Relaxed structures from a DFT study of the reaction O-Ru(C5H5)* + H2O → O-Ru(OH)* + CpH (co-reactant's ligand exchange; following O-H* + RuCp2 → O-Ru(C5H5)* + CpH; the grafted Ru is bonded to one O and one OH of the surface) on α-cristobalite SiO2(101) with 4.9 single silanols per nm²

They can include metastable forms and reference structures, such as a clean host or a free molecule. Learned potentials proposed many of the starting structures, and made any amorphous part.

A slab (C5H22O65RuSi32), relaxed in r2SCAN+rVV10 with the first 40 atoms held:
125
Lattice="12.8567 0 0 -2.0524 12.6918 0 0 0 25" pbc="T T F"
H 7.08 2.814 6
H 3.353 5.987 6
H -0.375 9.16 6
H 8.755 12.333 6
H 1.73 0.184 6.474
H 10.859 3.357 6.474
H 7.132 6.53 6.474
H 3.405 9.703 6.474
O 5.86 1.102 7.332
O 2.133 4.275 7.332
O 11.262 7.448 7.332
O 7.535 10.621 7.332
Si 6.589 2.542 7.355
Si 2.862 5.715 7.355
Si -0.866 8.888 7.355
Si 8.264 12.061 7.355
Si 2.254 0.295 7.843
O 9.267 0.518 7.774
Si 11.383 3.467 7.843
O 5.539 3.691 7.774
Si 7.656 6.64 7.843
O 1.812 6.864 7.774
Si 3.929 9.813 7.843
O 10.941 10.037 7.774
O 0 2.816 7.898
O 9.129 5.989 7.898
O 5.402 9.162 7.898
O 1.675 12.335 7.898
Si 5.232 0.017 8.345
O 2.383 1.84 8.29
Si 1.505 3.19 8.345
O 11.512 5.013 8.29
Si 10.634 6.363 8.345
O 7.785 8.186 8.29
Si 6.907 9.536 8.345
O 4.058 11.358 8.29
O 7.806 2.577 8.414
O 4.078 5.75 8.414
O 0.351 8.923 8.414
O 9.481 12.096 8.414
Si 9.109 1.723 8.845
O 10.408 2.68 8.863
Si 5.376 4.891 8.856
O 6.679 5.848 8.864
Si 1.648 8.065 8.854
O 2.956 9.013 8.864
Si 10.778 11.238 8.851
O -0.775 12.192 8.864
O 5.279 0.643 9.827
O 1.544 3.835 9.823
O 10.663 7.011 9.821
O 6.896 10.147 9.843
O 8.947 1.152 10.348
O 1.43 7.492 10.348
O 10.546 10.671 10.344
O 5.189 4.319 10.358
O 0.118 2.145 11.225
O 9.158 5.376 11.212
O 1.776 11.662 11.247
Si 4.599 0.382 11.265
Si 0.889 3.569 11.266
Si 9.979 6.77 11.255
Si 6.267 9.949 11.313
O 5.475 8.536 11.374
O 3.581 1.604 11.559
O -0.147 4.762 11.604
O 8.983 7.99 11.6
O 5.277 11.179 11.656
Si 9.445 1.408 11.866
Si 5.653 4.507 11.9
Si 1.903 7.71 11.882
Si 11.092 10.853 11.859
O -0.304 10.212 12.007
O 10.901 0.78 12.144
O 7.137 3.917 12.14
O 3.367 7.056 12.096
O 9.556 2.978 12.219
O 5.748 6.074 12.293
O 2.05 9.257 12.283
O -1.645 12.415 12.261
O 5.761 0.439 12.397
Si 12.461 1.114 12.372
O 2.041 3.579 12.401
Si 8.678 4.327 12.355
O 11.134 6.742 12.391
Si 4.894 7.437 12.415
O 7.457 9.986 12.411
Si 1.214 10.659 12.419
Si 3.353 2.686 12.741
Si -0.391 5.889 12.74
O 8.383 0.662 12.827
O 4.619 3.694 12.845
O 0.859 6.907 12.834
Si 8.769 9.104 12.757
O 10.052 10.084 12.842
Si 5.068 12.351 12.754
O -0.153 1.799 13.833
O 8.908 5.01 13.819
O 1.396 11.352 13.834
O 4.981 8.026 13.942
O 3.014 1.897 14.125
H 3.286 0.967 14.178
H 0.762 1.762 14.151
H 9.813 4.969 14.158
O -0.722 5.167 14.165
O 8.439 8.381 14.177
H -1.028 8.566 14.168
O 4.887 11.716 14.25
H -0.39 4.27 14.287
H 8.761 7.483 14.305
H 5.871 8.148 14.295
H 3.622 10.583 14.816
H 5.661 11.728 14.817
H 3.585 9.053 14.992
C -0.681 8.897 15.135
O 3.187 9.872 15.328
Ru 1.036 10.048 15.401
H -1.717 10.87 15.385
H 0.703 7.24 15.769
C -1.042 10.122 15.774
C 0.248 8.194 15.991
C -0.301 10.19 17.001
C 0.46 8.983 17.158
H -0.304 11.021 17.692
H 1.118 8.748 17.98

A slab (C5H22O65RuSi32), relaxed in r2SCAN+rVV10 with the first 40 atoms held:
125
Lattice="12.8567 0 0 -2.0524 12.6918 0 0 0 25" pbc="T T F"
H 7.08 2.814 6
H 3.353 5.987 6
H -0.375 9.16 6
H 8.755 12.333 6
H 1.73 0.184 6.474
H 10.859 3.357 6.474
H 7.132 6.53 6.474
H 3.405 9.703 6.474
O 5.86 1.102 7.332
O 2.133 4.275 7.332
O 11.262 7.448 7.332
O 7.535 10.621 7.332
Si 6.589 2.542 7.355
Si 2.862 5.715 7.355
Si -0.866 8.888 7.355
Si 8.264 12.061 7.355
Si 2.254 0.295 7.843
O 9.267 0.518 7.774
Si 11.383 3.467 7.843
O 5.539 3.691 7.774
Si 7.656 6.64 7.843
O 1.812 6.864 7.774
Si 3.929 9.813 7.843
O 10.941 10.037 7.774
O 0 2.816 7.898
O 9.129 5.989 7.898
O 5.402 9.162 7.898
O 1.675 12.335 7.898
Si 5.232 0.017 8.345
O 2.383 1.84 8.29
Si 1.505 3.19 8.345
O 11.512 5.013 8.29
Si 10.634 6.363 8.345
O 7.785 8.186 8.29
Si 6.907 9.536 8.345
O 4.058 11.358 8.29
O 7.806 2.577 8.414
O 4.078 5.75 8.414
O 0.351 8.923 8.414
O 9.481 12.096 8.414
Si 9.105 1.721 8.848
O 10.408 2.675 8.864
Si 5.377 4.891 8.858
O 6.68 5.845 8.865
Si 1.65 8.07 8.86
O 2.959 9.015 8.862
Si 10.775 11.237 8.851
O -0.776 12.189 8.865
O 5.316 0.646 9.819
O 1.534 3.802 9.841
O 10.664 6.999 9.825
O 6.91 10.165 9.832
O 8.909 1.152 10.346
O 10.52 10.67 10.341
O 5.177 4.329 10.363
O 1.452 7.553 10.38
O 1.764 11.632 11.141
Si 4.599 0.351 11.227
O 0.051 2.143 11.247
O 9.189 5.326 11.214
Si 0.878 3.537 11.288
Si 9.984 6.737 11.257
O 5.506 8.467 11.268
Si 6.267 9.899 11.283
O 3.572 1.572 11.49
O -0.103 4.77 11.642
O 8.966 7.94 11.599
O 5.231 11.084 11.653
Si 9.38 1.363 11.879
Si 5.629 4.497 11.911
Si 1.896 7.776 11.925
Si 11.041 10.844 11.864
O -0.344 10.219 12
O 10.84 0.732 12.126
O 7.121 3.928 12.143
O 3.366 7.155 12.172
O 9.503 2.926 12.268
O 5.692 6.053 12.343
O -1.696 12.406 12.274
O 5.733 0.377 12.387
Si 12.387 1.095 12.376
O 2.027 3.478 12.431
Si 8.668 4.304 12.366
O 11.138 6.733 12.39
Si 4.922 7.469 12.412
O 1.998 9.322 12.377
O 7.438 9.934 12.395
Si 1.158 10.721 12.364
Si 3.367 2.608 12.715
O 8.315 0.595 12.818
O 4.608 3.642 12.836
Si -0.379 5.906 12.761
Si 8.748 9.058 12.754
O 10.023 10.047 12.842
Si 5.028 12.253 12.754
O 0.854 6.946 12.853
O 1.271 11.625 13.681
O -0.264 1.774 13.846
O 8.897 5.014 13.819
H 3.114 0.73 13.854
O 5.128 8.179 13.868
O 3.165 1.699 14.06
H 0.604 1.647 14.246
H 9.798 4.965 14.167
O -0.723 5.201 14.191
H 6.038 8.216 14.194
O 8.407 8.321 14.166
O 4.867 11.606 14.248
H 8.693 7.406 14.264
H 4.654 10.665 14.286
H -0.351 4.328 14.353
H 0.004 8.554 14.854
H 2.7 8.266 14.987
H 4.461 0.748 15.253
H 3.61 12.462 15.319
Ru 1.627 10.828 15.531
C 0.656 8.956 15.615
C 2.076 8.797 15.691
O 4.824 0.005 15.764
C 0.27 9.782 16.722
C 2.551 9.478 16.871
H -0.73 10.138 16.923
H 3.58 9.54 17.193
C 1.433 10.076 17.513
H 1.459 10.691 18.399

A slab (C5H22O65RuSi32), relaxed in r2SCAN+rVV10 with the first 40 atoms held:
125
Lattice="12.8567 0 0 -2.0524 12.6918 0 0 0 25" pbc="T T F"
H 7.08 2.814 6
H 3.353 5.987 6
H -0.375 9.16 6
H 8.755 12.333 6
H 1.73 0.184 6.474
H 10.859 3.357 6.474
H 7.132 6.53 6.474
H 3.405 9.703 6.474
O 5.86 1.102 7.332
O 2.133 4.275 7.332
O 11.262 7.448 7.332
O 7.535 10.621 7.332
Si 6.589 2.542 7.355
Si 2.862 5.715 7.355
Si -0.866 8.888 7.355
Si 8.264 12.061 7.355
Si 2.254 0.295 7.843
O 9.267 0.518 7.774
Si 11.383 3.467 7.843
O 5.539 3.691 7.774
Si 7.656 6.64 7.843
O 1.812 6.864 7.774
Si 3.929 9.813 7.843
O 10.941 10.037 7.774
O 0 2.816 7.898
O 9.129 5.989 7.898
O 5.402 9.162 7.898
O 1.675 12.335 7.898
Si 5.232 0.017 8.345
O 2.383 1.84 8.29
Si 1.505 3.19 8.345
O 11.512 5.013 8.29
Si 10.634 6.363 8.345
O 7.785 8.186 8.29
Si 6.907 9.536 8.345
O 4.058 11.358 8.29
O 7.806 2.577 8.414
O 4.078 5.75 8.414
O 0.351 8.923 8.414
O 9.481 12.096 8.414
Si 9.105 1.721 8.848
O 10.408 2.676 8.863
Si 5.377 4.891 8.858
O 6.68 5.845 8.865
Si 1.651 8.07 8.86
O 2.959 9.015 8.862
Si 10.775 11.237 8.851
O -0.776 12.189 8.865
O 5.316 0.646 9.819
O 1.532 3.802 9.841
O 10.662 7 9.825
O 6.91 10.166 9.831
O 8.91 1.15 10.345
O 10.519 10.668 10.34
O 5.178 4.328 10.363
O 1.454 7.556 10.382
O 1.763 11.634 11.143
Si 4.597 0.352 11.227
O 0.047 2.147 11.249
O 9.186 5.329 11.215
Si 0.876 3.539 11.289
Si 9.982 6.74 11.257
O 5.505 8.469 11.267
Si 6.265 9.902 11.281
O 3.571 1.575 11.488
O -0.104 4.774 11.642
O 8.965 7.944 11.598
O 5.23 11.087 11.651
Si 9.38 1.364 11.878
Si 5.629 4.498 11.911
Si 1.896 7.78 11.928
Si 11.041 10.844 11.862
O -0.345 10.219 12
O 10.84 0.732 12.129
O 7.12 3.929 12.146
O 3.366 7.159 12.176
O 9.503 2.928 12.264
O 5.691 6.054 12.341
O -1.696 12.407 12.267
O 5.731 0.379 12.388
Si 12.387 1.095 12.376
O 2.026 3.48 12.431
Si 8.669 4.305 12.367
O 11.136 6.737 12.39
Si 4.923 7.471 12.412
O 1.997 9.325 12.383
O 7.436 9.938 12.395
Si 1.156 10.724 12.366
Si 3.366 2.61 12.714
O 8.314 0.597 12.817
O 4.606 3.644 12.836
Si -0.381 5.91 12.761
Si 8.746 9.061 12.752
O 10.022 10.05 12.842
Si 5.027 12.255 12.752
O 0.853 6.949 12.853
O 1.263 11.63 13.681
O -0.261 1.768 13.849
O 8.901 5.011 13.821
H 3.111 0.732 13.852
O 5.135 8.181 13.868
O 3.163 1.701 14.059
H 0.611 1.646 14.243
H 9.804 4.963 14.165
O -0.729 5.209 14.191
H 6.047 8.216 14.19
O 8.401 8.326 14.165
O 4.866 11.607 14.246
H 8.699 7.415 14.271
H 4.663 10.664 14.284
H -0.337 4.348 14.37
H 0.06 8.528 14.849
H 2.757 8.296 15.037
H 4.47 0.754 15.238
H 3.614 12.459 15.306
Ru 1.624 10.841 15.536
C 0.687 8.952 15.618
C 2.109 8.822 15.724
O 4.831 0.012 15.753
C 0.263 9.78 16.708
C 2.547 9.522 16.907
H -0.748 10.118 16.884
H 3.567 9.61 17.249
C 1.404 10.107 17.519
H 1.4 10.731 18.399

A slab (C5H22O65RuSi32), relaxed in r2SCAN+rVV10 with the first 40 atoms held:
125
Lattice="12.8567 0 0 -2.0524 12.6918 0 0 0 25" pbc="T T F"
H 7.08 2.814 6
H 3.353 5.987 6
H -0.375 9.16 6
H 8.755 12.333 6
H 1.73 0.184 6.474
H 10.859 3.357 6.474
H 7.132 6.53 6.474
H 3.405 9.703 6.474
O 5.86 1.102 7.332
O 2.133 4.275 7.332
O 11.262 7.448 7.332
O 7.535 10.621 7.332
Si 6.589 2.542 7.355
Si 2.862 5.715 7.355
Si -0.866 8.888 7.355
Si 8.264 12.061 7.355
Si 2.254 0.294 7.843
O 9.266 0.518 7.774
Si 11.383 3.467 7.843
O 5.539 3.691 7.774
Si 7.656 6.64 7.843
O 1.812 6.864 7.774
Si 3.929 9.813 7.843
O 10.942 10.037 7.774
O 0 2.816 7.898
O 9.129 5.989 7.898
O 5.402 9.162 7.898
O 1.675 12.335 7.898
Si 5.232 0.017 8.345
O 2.383 1.84 8.29
Si 1.505 3.19 8.345
O 11.512 5.013 8.29
Si 10.634 6.363 8.345
O 7.785 8.186 8.29
Si 6.907 9.536 8.345
O 4.058 11.358 8.29
O 7.806 2.577 8.414
O 4.078 5.75 8.414
O 0.351 8.923 8.414
O 9.48 12.096 8.414
Si 9.109 1.722 8.845
O 10.407 2.68 8.863
Si 5.377 4.891 8.857
O 6.678 5.849 8.864
Si 1.648 8.066 8.854
O 2.957 9.014 8.864
Si 10.778 11.238 8.851
O -0.776 12.192 8.864
O 5.28 0.648 9.825
O 1.545 3.836 9.822
O 10.656 7.011 9.823
O 6.894 10.151 9.841
O 8.948 1.143 10.344
O 10.549 10.67 10.343
O 5.193 4.317 10.359
O 1.435 7.494 10.35
O 0.107 2.159 11.227
O 9.149 5.392 11.229
O 1.775 11.672 11.246
Si 4.598 0.391 11.262
Si 0.886 3.579 11.265
Si 9.976 6.782 11.261
Si 6.265 9.958 11.311
O 5.477 8.544 11.377
O 3.581 1.614 11.555
O -0.143 4.778 11.6
O 8.989 8.008 11.609
O 5.271 11.187 11.651
Si 9.447 1.408 11.86
Si 5.655 4.51 11.901
Si 1.908 7.718 11.884
Si 11.097 10.863 11.856
O -0.302 10.219 12.01
O 10.901 0.779 12.148
O 7.137 3.918 12.149
O 3.371 7.065 12.105
O 9.559 2.981 12.194
O -1.637 12.427 12.246
O 5.75 6.078 12.286
O 2.054 9.267 12.278
O 5.76 0.449 12.395
Si 12.46 1.12 12.37
O 2.038 3.584 12.402
Si 8.68 4.325 12.361
O 11.135 6.754 12.393
Si 4.9 7.442 12.418
O 7.457 10.005 12.405
Si 1.217 10.667 12.418
Si 3.352 2.693 12.739
Si -0.389 5.901 12.739
Si 5.067 12.359 12.75
O 8.381 0.671 12.826
O 4.616 3.702 12.845
O 0.861 6.919 12.837
Si 8.769 9.129 12.758
O 10.055 10.104 12.846
O -0.15 1.796 13.836
O 8.921 4.977 13.835
O 1.403 11.359 13.833
O 4.997 8.026 13.946
H 0.766 1.759 14.149
O 3.013 1.9 14.121
H 3.288 0.97 14.172
H 9.833 4.949 14.156
O -0.723 5.177 14.163
O 8.42 8.426 14.185
H -1.01 8.571 14.16
O 4.892 11.715 14.244
H -0.372 4.289 14.295
H 5.89 8.155 14.29
H 8.836 7.582 14.387
H 3.64 10.584 14.812
H 5.643 11.795 14.836
H 3.6 9.055 15
C -0.667 8.898 15.13
O 3.197 9.876 15.323
Ru 1.047 10.052 15.398
H -1.707 10.868 15.384
H 0.72 7.243 15.759
C -1.032 10.121 15.772
C 0.263 8.195 15.984
C -0.29 10.187 16.999
C 0.473 8.981 17.153
H -0.295 11.017 17.692
H 1.131 8.745 17.975

A slab (C5H20O64RuSi32), relaxed in r2SCAN+rVV10 with the first 40 atoms held:
122
Lattice="12.8567 0 0 -2.0524 12.6918 0 0 0 25" pbc="T T F"
H 7.08 2.814 6
H 3.353 5.987 6
H -0.375 9.16 6
H 8.755 12.333 6
H 1.73 0.184 6.474
H 10.859 3.357 6.474
H 7.132 6.53 6.474
H 3.405 9.703 6.474
O 5.86 1.102 7.332
O 2.133 4.275 7.332
O 11.262 7.448 7.332
O 7.535 10.621 7.332
Si 6.589 2.542 7.355
Si 2.862 5.715 7.355
Si -0.866 8.888 7.355
Si 8.264 12.061 7.355
Si 2.254 0.294 7.843
O 9.266 0.518 7.774
Si 11.383 3.467 7.843
O 5.539 3.691 7.774
Si 7.656 6.64 7.843
O 1.812 6.864 7.774
Si 3.929 9.813 7.843
O 10.942 10.037 7.774
O 0 2.816 7.898
O 9.129 5.989 7.898
O 5.402 9.162 7.898
O 1.675 12.335 7.898
Si 5.232 0.017 8.345
O 2.383 1.84 8.29
Si 1.505 3.19 8.345
O 11.512 5.013 8.29
Si 10.634 6.363 8.345
O 7.785 8.186 8.29
Si 6.907 9.536 8.345
O 4.058 11.358 8.29
O 7.806 2.577 8.414
O 4.078 5.75 8.414
O 0.351 8.923 8.414
O 9.48 12.096 8.414
Si 10.774 11.238 8.848
Si 9.108 1.72 8.853
O 10.408 2.677 8.863
Si 5.377 4.892 8.855
O 6.681 5.847 8.864
Si 1.649 8.066 8.855
O 2.955 9.016 8.864
O -0.775 12.188 8.866
O 5.275 0.631 9.835
O 1.538 3.825 9.827
O 10.673 7.007 9.822
O 6.92 10.167 9.829
O 10.515 10.666 10.334
O 8.938 1.159 10.357
O 5.187 4.327 10.358
O 1.442 7.508 10.359
O 0.119 2.125 11.239
O 9.212 5.327 11.205
Si 4.624 0.373 11.287
Si 0.886 3.551 11.271
Si 9.997 6.741 11.254
O 5.485 8.508 11.273
Si 6.269 9.927 11.283
O 1.775 11.658 11.265
O 3.61 1.594 11.601
O -0.145 4.747 11.618
O 8.974 7.937 11.6
O 5.262 11.138 11.631
Si 11.06 10.832 11.847
Si 9.418 1.372 11.891
Si 5.664 4.526 11.894
Si 1.92 7.706 11.895
O -0.33 10.183 11.95
O 10.888 0.757 12.142
O 7.144 3.926 12.123
O 3.39 7.079 12.106
O 9.536 2.939 12.273
O 5.766 6.089 12.291
O 2.032 9.255 12.325
O -1.661 12.387 12.266
O 5.771 0.386 12.426
Si 12.444 1.091 12.377
O 2.045 3.571 12.4
Si 8.688 4.307 12.359
O 11.155 6.744 12.388
Si 4.927 7.466 12.388
O 7.448 9.932 12.392
Si 1.172 10.632 12.375
Si 3.371 2.708 12.749
Si -0.379 5.881 12.747
Si 8.757 9.06 12.749
O 8.362 0.61 12.836
O 4.629 3.721 12.844
O 0.878 6.894 12.841
O 10.041 10.044 12.834
Si 5.074 12.262 12.792
O -0.166 1.77 13.841
O 8.902 5.034 13.808
O 1.241 11.332 13.825
O 5.063 8.139 13.865
H 0.749 1.74 14.155
O 3.033 1.962 14.16
H 9.796 4.976 14.17
O -0.719 5.18 14.179
H 8.671 7.396 14.24
H 5.956 8.253 14.21
O 8.466 8.337 14.178
H -1.135 8.47 14.231
H 3.403 1.075 14.261
H -0.374 4.292 14.325
H 4.531 10.738 14.324
O 4.989 11.581 14.256
C -0.818 8.851 15.19
Ru 0.429 10.499 15.389
H 1.107 7.762 15.582
H 10.459 10.368 15.664
C 0.368 8.478 15.91
C -1.492 9.86 15.957
C 0.406 9.247 17.12
C -0.739 10.087 17.15
H 1.198 9.231 17.852
H -0.962 10.824 17.906

A slab (H16O65RuSi32), relaxed in r2SCAN+rVV10 with the first 40 atoms held:
114
Lattice="12.8567 0 0 -2.0524 12.6918 0 0 0 25" pbc="T T F"
H 7.08 2.814 6
H 3.353 5.987 6
H -0.375 9.16 6
H 8.755 12.333 6
H 1.73 0.184 6.474
H 10.859 3.357 6.474
H 7.132 6.53 6.474
H 3.405 9.703 6.474
O 5.86 1.102 7.332
O 2.133 4.275 7.332
O 11.262 7.448 7.332
O 7.535 10.621 7.332
Si 6.589 2.542 7.355
Si 2.862 5.715 7.355
Si -0.866 8.888 7.355
Si 8.264 12.061 7.355
Si 2.254 0.295 7.843
O 9.267 0.518 7.774
Si 11.383 3.467 7.843
O 5.539 3.691 7.774
Si 7.656 6.64 7.843
O 1.812 6.864 7.774
Si 3.929 9.813 7.843
O 10.941 10.037 7.774
O 0 2.816 7.898
O 9.129 5.989 7.898
O 5.402 9.162 7.898
O 1.675 12.335 7.898
Si 5.232 0.017 8.345
O 2.383 1.84 8.29
Si 1.505 3.19 8.345
O 11.512 5.013 8.29
Si 10.634 6.363 8.345
O 7.785 8.186 8.29
Si 6.907 9.536 8.345
O 4.058 11.358 8.29
O 7.806 2.577 8.414
O 4.078 5.75 8.414
O 0.351 8.923 8.414
O 9.481 12.096 8.414
Si 9.101 1.719 8.848
Si 5.38 4.894 8.85
O 10.408 2.669 8.867
O 6.681 5.849 8.863
Si 1.649 8.065 8.855
O 2.955 9.016 8.862
Si 10.784 11.236 8.862
O -0.781 12.204 8.86
O 5.247 0.708 9.795
O 10.669 6.995 9.826
O 6.898 10.182 9.831
O 1.533 3.772 9.856
O 8.862 1.147 10.342
O 1.448 7.481 10.346
O 5.198 4.325 10.351
O 10.628 10.673 10.37
O 1.667 11.651 11.037
Si 4.49 0.361 11.167
O 9.24 5.301 11.231
O 5.521 8.468 11.25
O 0.008 2.174 11.303
Si 0.867 3.548 11.307
Si 10.009 6.728 11.267
Si 6.29 9.888 11.294
O 3.52 1.587 11.574
O -0.098 4.797 11.632
O 8.977 7.92 11.607
O 5.246 11.048 11.737
Si 9.355 1.333 11.87
Si 5.678 4.527 11.884
Si 1.934 7.732 11.875
Si -1.749 10.854 11.917
O 10.807 0.666 12.063
O 7.15 3.916 12.126
O 3.401 7.086 12.098
O 2.072 9.292 12.213
O -0.273 10.295 12.193
O 5.674 0.314 12.287
O 9.512 2.886 12.277
O 5.774 6.078 12.304
O -1.72 12.422 12.328
Si 12.334 1.09 12.384
Si 8.7 4.28 12.375
O 11.164 6.754 12.397
Si 4.938 7.458 12.384
O 7.475 9.926 12.387
Si 1.296 10.72 12.36
O 2.014 3.506 12.46
Si 3.385 2.695 12.738
O 8.28 0.579 12.83
O 4.619 3.726 12.81
Si -0.352 5.928 12.765
O 0.894 6.949 12.845
Si 8.782 9.047 12.757
O 10.059 10.03 12.839
Si 4.987 12.257 12.762
O 1.749 11.495 13.653
O 12.489 1.812 13.841
O 8.924 4.974 13.833
O 5.095 8.157 13.845
O 3.27 1.857 14.161
H 9.827 4.941 14.175
O -0.69 5.204 14.187
H 5.99 8.204 14.205
O 8.431 8.335 14.177
H -0.311 4.33 14.333
H 8.746 7.435 14.312
H 4.226 10.826 14.328
O 4.574 11.731 14.284
Ru 4.859 0.412 14.352
H -0.117 1.248 14.577
H 3.361 2.285 15.028
O 4.735 1.149 16.104
H 5.248 0.731 16.803

A slab (H16O65RuSi32), relaxed in r2SCAN+rVV10 with the first 40 atoms held:
114
Lattice="12.8567 0 0 -2.0524 12.6918 0 0 0 25" pbc="T T F"
H 7.08 2.814 6
H 3.353 5.987 6
H -0.375 9.16 6
H 8.755 12.333 6
H 1.73 0.184 6.474
H 10.859 3.357 6.474
H 7.132 6.53 6.474
H 3.405 9.703 6.474
O 5.86 1.102 7.332
O 2.133 4.275 7.332
O 11.262 7.448 7.332
O 7.535 10.621 7.332
Si 6.589 2.542 7.355
Si 2.862 5.715 7.355
Si -0.866 8.888 7.355
Si 8.264 12.061 7.355
Si 2.254 0.295 7.843
O 9.267 0.518 7.774
Si 11.383 3.467 7.843
O 5.539 3.691 7.774
Si 7.656 6.64 7.843
O 1.812 6.864 7.774
Si 3.929 9.813 7.843
O 10.941 10.037 7.774
O 0 2.816 7.898
O 9.129 5.989 7.898
O 5.402 9.162 7.898
O 1.675 12.335 7.898
Si 5.232 0.017 8.345
O 2.383 1.84 8.29
Si 1.505 3.19 8.345
O 11.512 5.013 8.29
Si 10.634 6.363 8.345
O 7.785 8.186 8.29
Si 6.907 9.536 8.345
O 4.058 11.358 8.29
O 7.806 2.577 8.414
O 4.078 5.75 8.414
O 0.351 8.923 8.414
O 9.481 12.096 8.414
Si 5.381 4.894 8.849
Si 9.1 1.718 8.85
O 10.408 2.668 8.867
O 6.682 5.85 8.863
Si 1.649 8.065 8.857
O 2.956 9.016 8.862
Si 10.782 11.237 8.858
O -0.778 12.199 8.863
O 5.225 0.722 9.789
O 10.67 6.991 9.828
O 6.908 10.182 9.829
O 1.547 3.777 9.853
O 8.863 1.139 10.344
O 5.209 4.323 10.35
O 1.453 7.49 10.353
O 10.605 10.67 10.361
O 1.813 11.614 11.118
Si 4.567 0.364 11.209
O 9.278 5.269 11.237
O 5.556 8.44 11.239
O 0.063 2.131 11.275
Si 0.891 3.523 11.303
Si 10.029 6.705 11.275
Si 6.311 9.867 11.291
O -0.096 4.751 11.642
O 8.988 7.883 11.632
O 3.536 1.527 11.662
O 5.252 11.014 11.734
Si 9.397 1.301 11.863
Si 5.705 4.51 11.88
Si 1.956 7.703 11.883
Si -1.729 10.827 11.893
O 10.857 0.643 12.009
O 7.177 3.894 12.111
O 3.429 7.06 12.073
O -0.246 10.253 12.091
O 5.82 0.431 12.253
O 9.536 2.85 12.288
O 5.804 6.058 12.313
O 2.092 9.251 12.277
O -1.679 12.387 12.332
Si 12.378 1.058 12.361
Si 8.726 4.247 12.376
O 11.195 6.736 12.394
Si 4.963 7.436 12.374
O 7.501 9.914 12.379
Si 1.305 10.676 12.387
O 2.032 3.483 12.46
Si 5.035 12.243 12.742
O 8.375 0.507 12.85
Si 3.402 2.688 12.776
O 4.646 3.707 12.8
Si -0.334 5.892 12.768
O 0.929 6.893 12.843
Si 8.803 9.032 12.761
O 10.094 9.998 12.831
O 1.622 11.454 13.715
O 12.509 1.786 13.817
O 8.943 4.933 13.838
O 5.112 8.152 13.829
H 9.849 4.909 14.175
O -0.684 5.18 14.193
H 6.001 8.168 14.205
O 8.442 8.349 14.193
O 4.558 11.717 14.245
O 3.32 1.996 14.287
H 4.364 10.771 14.32
H -0.289 4.317 14.356
H 8.786 7.466 14.362
Ru 4.765 0.331 14.461
H -0.028 1.247 14.544
H 3.861 2.487 14.944
O 5.545 1.8 15.459
H 6.456 1.736 15.76

A slab (H16O65RuSi32, net moment 2 μB), relaxed in r2SCAN+rVV10 with the first 40 atoms held:
114
Lattice="12.8567 0 0 -2.0524 12.6918 0 0 0 25" pbc="T T F"
H 7.08 2.814 6
H 3.353 5.987 6
H -0.375 9.16 6
H 8.755 12.333 6
H 1.73 0.184 6.474
H 10.859 3.357 6.474
H 7.132 6.53 6.474
H 3.405 9.703 6.474
O 5.86 1.102 7.332
O 2.133 4.275 7.332
O 11.262 7.448 7.332
O 7.535 10.621 7.332
Si 6.589 2.542 7.355
Si 2.862 5.715 7.355
Si -0.866 8.888 7.355
Si 8.264 12.061 7.355
Si 2.254 0.295 7.843
O 9.267 0.518 7.774
Si 11.383 3.467 7.843
O 5.539 3.691 7.774
Si 7.656 6.64 7.843
O 1.812 6.864 7.774
Si 3.929 9.813 7.843
O 10.941 10.037 7.774
O 0 2.816 7.898
O 9.129 5.989 7.898
O 5.402 9.162 7.898
O 1.675 12.335 7.898
Si 5.232 0.017 8.345
O 2.383 1.84 8.29
Si 1.505 3.19 8.345
O 11.512 5.013 8.29
Si 10.634 6.363 8.345
O 7.785 8.186 8.29
Si 6.907 9.536 8.345
O 4.058 11.358 8.29
O 7.806 2.577 8.414
O 4.078 5.75 8.414
O 0.351 8.923 8.414
O 9.481 12.096 8.414
Si 5.381 4.894 8.849
Si 9.1 1.718 8.851
O 10.408 2.668 8.867
O 6.682 5.85 8.863
Si 1.649 8.065 8.857
O 2.956 9.016 8.862
Si 10.781 11.237 8.858
O -0.777 12.198 8.864
O 5.227 0.714 9.793
O 10.669 6.991 9.828
O 6.914 10.184 9.827
O 1.547 3.779 9.852
O 8.863 1.14 10.345
O 5.211 4.325 10.35
O 1.454 7.493 10.354
O 10.597 10.67 10.359
Si 4.575 0.373 11.221
O 9.277 5.269 11.238
O 5.547 8.448 11.23
O 1.821 11.623 11.153
O 0.067 2.129 11.272
Si 0.89 3.524 11.301
Si 10.027 6.706 11.275
Si 6.308 9.872 11.284
O -0.101 4.749 11.639
O 8.985 7.884 11.632
O 3.546 1.542 11.661
O 5.252 11.025 11.715
Si 9.4 1.301 11.863
Si 5.705 4.518 11.88
Si 1.954 7.703 11.885
Si -1.735 10.824 11.89
O 10.861 0.646 12.005
O 7.175 3.899 12.115
O 3.429 7.063 12.075
O -0.253 10.244 12.076
O 5.831 0.45 12.262
O 9.534 2.851 12.29
O 5.808 6.068 12.308
O 2.088 9.25 12.285
O -1.676 12.384 12.33
Si 12.382 1.056 12.358
Si 8.725 4.248 12.378
O 11.193 6.737 12.394
Si 4.963 7.443 12.369
O 7.493 9.914 12.379
Si 1.291 10.67 12.4
O 2.029 3.486 12.46
Si 5.04 12.244 12.737
Si 3.402 2.699 12.778
O 4.641 3.725 12.802
Si -0.337 5.89 12.766
O 0.928 6.889 12.843
Si 8.796 9.033 12.76
O 10.088 10 12.83
O 8.384 0.501 12.852
O 1.567 11.43 13.749
O 12.513 1.783 13.815
O 8.945 4.934 13.84
O 5.118 8.165 13.822
H 9.851 4.91 14.176
O -0.687 5.179 14.19
H 6.009 8.173 14.197
O 8.434 8.349 14.192
O 4.562 11.689 14.228
O 3.327 2.01 14.289
H 4.416 10.735 14.302
H -0.289 4.318 14.356
H 8.781 7.468 14.362
Ru 4.742 0.285 14.47
H -0.007 1.248 14.537
H 3.921 2.474 14.92
O 5.592 1.78 15.367
H 6.508 1.704 15.648
